Relaxed surfaces of HfPb3O8 (P2/c)

Miller indices refer to the conventional cell with roughly a = 10.0 Å, b = 5.9 Å, c = 5.4 Å, beta = 90.2°. A slab's termination, or an adsorbate's site, needn't be the most stable one. Unless it was free, the lattice is the bulk crystal's, which may come from another functional.

A (010) slab with H added as an adsorbate (1 H, 4 Hf, 32 O and 12 Pb atoms, net moment 1 μB), relaxed in r2SCAN with the first 16 atoms held:
49
Lattice="5.4104 0 0 0.0256 9.9967 0 0 0 25.7365" pbc="T T F"
O 5.259 3.741 6.196
O 2.87 6.262 6.196
O 2.945 1.262 6.42
O 5.185 8.742 6.419
Pb 1.351 2.495 6.906
Pb 1.368 7.508 6.906
Pb 4.064 5.002 7.538
Hf 4.052 0.003 7.598
O 0.324 1.096 8.101
O 2.395 8.908 8.1
O 2.4 3.814 8.166
O 0.318 6.19 8.166
O 5.075 3.792 9.193
O 3.053 6.211 9.193
O 3.097 1.061 9.271
O 5.032 8.942 9.27
Hf 1.343 0.02 9.668
Pb 1.366 4.985 9.785
Pb 4.047 7.544 10.535
Pb 4.077 2.465 10.56
O 2.214 8.673 10.939
O 0.487 1.327 10.968
O 2.342 3.632 11.091
O 0.355 6.334 11.071
O 3.083 6.311 12.149
O 5.052 3.678 12.176
O 3.166 1.309 12.277
O 4.894 8.644 12.293
Pb 1.369 7.525 12.622
Pb 1.336 2.45 12.73
Pb 4.087 5.036 13.549
Hf 4.01 9.986 13.533
O 0.317 1.015 13.97
O 2.276 8.911 13.954
O 2.365 3.784 14.051
O 0.379 6.315 14.091
H 5.325 7.796 14.752
O 3.037 1.016 15.149
O 5.149 3.776 15.055
O 3.127 6.151 15.221
O 5.061 8.668 15.168
Hf 1.374 9.953 15.644
Pb 1.429 4.951 15.759
Pb 4.09 2.444 16.326
O 0.19 1.141 16.807
Pb 3.96 7.387 16.843
O 2.288 8.799 16.929
O 2.589 3.616 17.065
O 0.36 6.084 17.173

A (010) slab with H added as an adsorbate (1 H, 4 Hf, 32 O and 12 Pb atoms, net moment 1 μB), relaxed in r2SCAN with the first 16 atoms held:
49
Lattice="5.4104 0 0 0.0256 9.9967 0 0 0 25.7365" pbc="T T F"
O 5.259 3.741 6.196
O 2.87 6.262 6.196
O 2.945 1.262 6.42
O 5.185 8.742 6.419
Pb 1.351 2.495 6.906
Pb 1.368 7.508 6.906
Pb 4.064 5.002 7.538
Hf 4.052 0.003 7.598
O 0.324 1.096 8.101
O 2.395 8.908 8.1
O 2.4 3.814 8.166
O 0.318 6.19 8.166
O 5.075 3.792 9.193
O 3.053 6.211 9.193
O 3.097 1.061 9.271
O 5.032 8.942 9.27
Hf 1.344 0.011 9.666
Pb 1.356 4.993 9.798
Pb 4.108 2.436 10.546
Pb 4.03 7.558 10.54
O 0.541 1.349 10.946
O 2.196 8.667 10.951
O 2.418 3.688 11.105
O 0.338 6.347 11.096
O 5.127 3.674 12.108
O 3.077 6.39 12.218
O 3.22 1.342 12.28
O 4.893 8.696 12.26
Pb 1.416 2.473 12.707
Pb 1.308 7.59 12.682
Pb 4.137 5.014 13.408
Hf 4.055 9.984 13.593
O 0.351 1.113 13.937
O 2.387 3.889 14.044
O 0.449 6.189 14.035
O 2.298 8.934 13.98
O 5.08 3.81 15.04
O 2.986 1.131 15.092
O 5.045 8.944 15.147
O 3.284 6.119 15.472
Hf 1.29 0.05 15.62
Pb 1.357 4.983 15.738
H 3.862 5.527 16.005
Pb 4.039 2.479 16.321
O 0.196 1.274 16.85
Pb 4.162 7.832 16.807
O 2.264 8.891 16.914
O 2.584 3.728 17.046
O 0.123 6.022 17.087

A (010) slab with H added as an adsorbate (1 H, 4 Hf, 32 O and 12 Pb atoms, net moment 1 μB), relaxed in r2SCAN with the first 16 atoms held:
49
Lattice="5.4104 0 0 0.0256 9.9967 0 0 0 25.7365" pbc="T T F"
O 5.259 3.741 6.196
O 2.87 6.262 6.196
O 2.945 1.262 6.42
O 5.185 8.742 6.419
Pb 1.351 2.495 6.906
Pb 1.368 7.508 6.906
Pb 4.064 5.002 7.538
Hf 4.052 0.003 7.598
O 0.324 1.096 8.101
O 2.395 8.908 8.1
O 2.4 3.814 8.166
O 0.318 6.19 8.166
O 5.075 3.792 9.193
O 3.053 6.211 9.193
O 3.097 1.061 9.271
O 5.032 8.942 9.27
Hf 1.346 0.007 9.666
Pb 1.361 5 9.793
Pb 4.034 7.553 10.541
Pb 4.1 2.445 10.55
O 0.521 1.334 10.959
O 2.199 8.675 10.954
O 2.389 3.66 11.088
O 0.343 6.345 11.088
O 5.103 3.671 12.146
O 3.063 6.34 12.141
O 3.21 1.329 12.296
O 4.892 8.666 12.291
Pb 1.398 2.466 12.691
Pb 1.339 7.557 12.68
Pb 4.138 5.042 13.454
Hf 4.035 9.963 13.584
O 0.326 1.112 13.967
O 0.463 6.192 14.038
O 2.268 8.972 13.957
O 2.462 3.749 14.061
O 5.173 3.855 15.095
O 3.185 6.192 15.086
O 3.024 1.041 15.217
O 5.035 8.92 15.156
Hf 1.247 0.082 15.586
Pb 1.508 4.969 15.687
Pb 4.083 2.519 16.3
Pb 4.214 7.436 16.497
O 0.239 1.303 16.834
O 2.119 8.658 16.879
O 2.646 3.745 17.081
O 0.667 6.36 17.056
H 1.598 7.833 17.065

A (010) slab with H added as an adsorbate (1 H, 4 Hf, 32 O and 12 Pb atoms, net moment 1 μB), relaxed in r2SCAN with the first 16 atoms held:
49
Lattice="5.4104 0 0 0.0256 9.9967 0 0 0 25.7365" pbc="T T F"
O 5.259 3.741 6.196
O 2.87 6.262 6.196
O 2.945 1.262 6.42
O 5.185 8.742 6.419
Pb 1.351 2.495 6.906
Pb 1.368 7.508 6.906
Pb 4.064 5.002 7.538
Hf 4.052 0.003 7.598
O 0.324 1.096 8.101
O 2.395 8.908 8.1
O 2.4 3.814 8.166
O 0.318 6.19 8.166
O 5.075 3.792 9.193
O 3.053 6.211 9.193
O 3.097 1.061 9.271
O 5.032 8.942 9.27
Hf 1.346 0.009 9.665
Pb 1.361 4.998 9.793
Pb 4.036 7.553 10.541
Pb 4.095 2.45 10.552
O 0.512 1.333 10.956
O 2.2 8.673 10.951
O 2.38 3.657 11.091
O 0.345 6.343 11.088
O 5.098 3.664 12.164
O 3.076 6.345 12.158
O 3.196 1.321 12.276
O 4.895 8.666 12.285
Pb 1.391 2.449 12.696
Pb 1.338 7.559 12.674
Pb 4.149 5.052 13.474
Hf 4.032 9.973 13.573
O 0.314 1.109 13.972
O 0.503 6.154 14.026
O 2.268 8.956 13.962
O 2.485 3.736 14.052
O 5.166 3.863 15.145
O 3.191 6.178 15.148
O 5.007 8.907 15.132
O 2.993 1.04 15.188
Hf 1.243 0.019 15.626
Pb 1.522 4.931 15.66
Pb 4.068 2.478 16.301
Pb 3.983 7.627 16.533
O 0.201 1.25 16.86
O 2.046 8.643 16.878
O 0.566 6.361 17.041
O 2.611 3.71 17.073
H 1.162 7.162 17.063

A (010) slab (4 Hf, 32 O and 12 Pb atoms), relaxed in r2SCAN with the first 16 atoms held:
48
Lattice="5.4104 0 0 0.0256 9.9967 0 0 0 25.7365" pbc="T T F"
O 5.259 3.741 6.196
O 2.87 6.262 6.196
O 2.945 1.262 6.42
O 5.185 8.742 6.419
Pb 1.351 2.495 6.906
Pb 1.368 7.508 6.906
Pb 4.064 5.002 7.538
Hf 4.052 0.003 7.598
O 0.324 1.096 8.101
O 2.395 8.908 8.1
O 2.4 3.814 8.166
O 0.318 6.19 8.166
O 5.075 3.792 9.193
O 3.053 6.211 9.193
O 3.097 1.061 9.271
O 5.032 8.942 9.27
Hf 1.347 0.003 9.667
Pb 1.359 5.001 9.799
Pb 4.1 2.446 10.542
Pb 4.03 7.557 10.541
O 0.523 1.331 10.958
O 2.196 8.672 10.957
O 2.385 3.66 11.094
O 0.332 6.343 11.093
O 5.092 3.661 12.142
O 3.038 6.343 12.142
O 3.228 1.332 12.28
O 4.902 8.672 12.278
Pb 1.395 2.447 12.696
Pb 1.324 7.555 12.694
Pb 4.064 5.001 13.437
Hf 4.053 0.003 13.57
O 0.393 1.061 13.967
O 2.374 3.789 14.049
O 0.35 6.21 14.046
O 2.327 8.942 13.966
O 3.031 1.093 15.137
O 5.108 3.813 15.066
O 3.024 6.189 15.069
O 5.1 8.906 15.135
Hf 1.348 0.001 15.64
Pb 1.359 5.003 15.7
Pb 4.056 2.497 16.327
Pb 4.074 7.508 16.329
O 0.239 1.26 16.815
O 2.477 8.737 16.817
O 2.553 3.741 17.041
O 0.164 6.259 17.044
